Relaxed point defects in ZnCN2 (I-42d)

Each is one defect in a periodic cell, named by the atoms that it adds and removes. Nearby atoms may have rearranged, and its site needn't be the most stable one. Unless it was free, the lattice is the bulk crystal's, which may come from another functional.

One N vacancy (C16N31Zn16, charge +1), loosely relaxed in r2SCAN+rVV10:
63
Lattice="8.6711 0 -5.4492 0 -8.6711 -5.4492 0 8.6711 -5.4492" pbc="T T T"
C 6.541 -0.573 -14.297
N 7.95 2.76 -13.942
N 6.04 -0.657 -13.181
C 8.076 2.171 -12.88
N 8.117 1.582 -11.803
C 6.555 -3.896 -11.566
Zn 6.539 0.338 -11.568
C 6.499 4.958 -11.565
Zn 2.276 -0.363 -11.368
N 3.793 -1.741 -11.341
N 4.952 1.597 -11.339
N 7.131 -3.928 -10.471
N 7.08 4.99 -10.486
Zn 8.614 -5.814 -10.284
C 4.956 2.158 -10.25
C 3.838 -2.267 -10.236
Zn 8.276 -2.207 -10.165
Zn 8.316 6.544 -10.193
N 6.984 -0.695 -9.96
N 7.052 8.104 -9.962
C 2.215 0.216 -9.352
N 5.04 2.726 -9.168
N 3.778 6.025 -9.154
N 4.852 -6.038 -9.109
N 3.794 -2.771 -9.116
Zn 6.634 3.961 -8.905
Zn 6.328 -4.712 -8.77
Zn 2.181 -3.954 -8.849
C 6.489 -0.59 -8.842
Zn 2.184 4.83 -8.841
N 0.601 -2.732 -8.576
N 8.134 2.641 -8.597
N 2.257 0.28 -8.182
N 5.977 -0.564 -7.728
Zn 3.885 -6.565 -7.471
C 0.549 -2.226 -7.459
Zn 4.694 -2.112 -7.491
C 8.121 2.187 -7.462
Zn 4.201 2.561 -7.462
Zn 4.779 6.478 -7.518
N 2.68 3.755 -7.264
N 2.672 -4.973 -7.219
N 5.913 -3.679 -7.19
N 5.994 4.831 -7.204
N 0.576 -1.705 -6.349
N 8.026 1.745 -6.315
N 0.692 7.105 -6.308
Zn 2.089 -0.366 -6.204
C 2.162 -4.887 -6.113
Zn 6.51 0.412 -6.111
C 2.178 3.765 -6.137
N 3.678 -1.565 -5.907
N 4.892 1.651 -5.908
N 1.643 -4.854 -4.996
N 1.682 3.71 -5.025
C 3.759 -2.097 -4.803
Zn 0.467 2.114 -4.754
C 4.832 2.147 -4.781
N 1.74 0.576 -4.503
C 2.175 0.51 -3.354
N 0.623 -2.609 -3.08
N 2.615 0.554 -2.206
C 0.627 -2.078 -1.972
